Relaxed structures: P4/nmm SrTiN2(001) on Fd-3m Ge(100)

1 cell of SrTiN2(001) on 1 of Ge(100), with [010] along [011]; the film is strained by +3.2% and +3.2% in the plane and −2.0% along its normal. The learned potential PET-MAD placed the film on the substrate, for up to three pairs of terminations. DFT then relaxed up to 6 Å on each side of the interface, with the rest of the substrate held and the rest of the film rigid, and the same atoms of each slab alone.

The interface (16 Ge, 2 H, 12 N, 6 Sr and 6 Ti atoms), relaxed in r2SCAN+rVV10:
42
Lattice="4.0008 0 0 0 4.0008 0 0 0 57.6" pbc="T T F"
H 1.194 2.016 6.84
H 2.812 2.007 6.845
Ge 0.005 2.009 7.784
Ge 0.003 0.008 9.162
Ge 2.004 0.005 10.571
Ge 2.001 2.005 11.992
Ge 0 2 13.408
Ge 0 0 14.823
Ge 2 0 16.237
Ge 2 2 17.652
Ge 0 2 19.066
Ge 0 0 20.481
Ge 2 0 21.895
Ge 2 2 23.31
Ge 3.998 1.998 24.733
Ge 0.029 3.998 26.156
Ge 2.026 3.997 27.603
Ge 1.196 1.996 28.865
Sr 3.534 3.995 30.529
N 1.808 1.995 30.747
Ti 1.741 1.994 32.557
N 3.765 1.993 33.208
N 1.769 3.994 33.185
Ti 3.76 3.993 33.818
N 3.762 3.993 35.629
Sr 1.761 1.993 35.697
Sr 3.761 3.994 38.187
N 1.762 1.993 38.256
Ti 1.761 1.993 40.07
N 3.762 1.993 40.709
N 1.761 3.994 40.713
Ti 3.762 3.993 41.351
Sr 1.761 1.993 43.232
N 3.762 3.993 43.164
Sr 3.761 3.994 45.722
N 1.762 1.993 45.791
Ti 1.762 1.995 47.605
N 3.76 1.996 48.24
N 1.76 3.997 48.241
Ti 3.764 3.995 48.874
N 3.764 3.991 50.677
Sr 1.77 1.996 50.777

The strained slab of P4/nmm SrTiN2(001) alone (12 N, 6 Sr and 6 Ti atoms), relaxed in r2SCAN+rVV10:
24
Lattice="4.0008 0 0 0 4.0008 0 0 0 33.6" pbc="T T F"
N 1.755 1.984 6.832
Sr 3.762 3.986 6.756
Ti 1.757 1.985 8.626
N 3.756 1.985 9.268
N 1.755 3.986 9.268
Ti 3.757 3.986 9.913
N 3.757 3.986 11.718
Sr 1.756 1.986 11.787
N 1.757 1.987 14.345
Sr 3.756 3.987 14.277
Ti 1.756 1.986 16.159
N 3.757 1.987 16.798
N 1.756 3.988 16.802
Ti 3.757 3.987 17.44
Sr 1.756 1.986 19.322
N 3.757 3.986 19.254
Sr 3.756 3.987 21.812
N 1.757 1.987 21.88
Ti 1.757 1.988 23.694
N 3.755 1.989 24.329
N 1.755 3.99 24.331
Ti 3.76 3.989 24.964
N 3.759 3.985 26.766
Sr 1.765 1.99 26.867
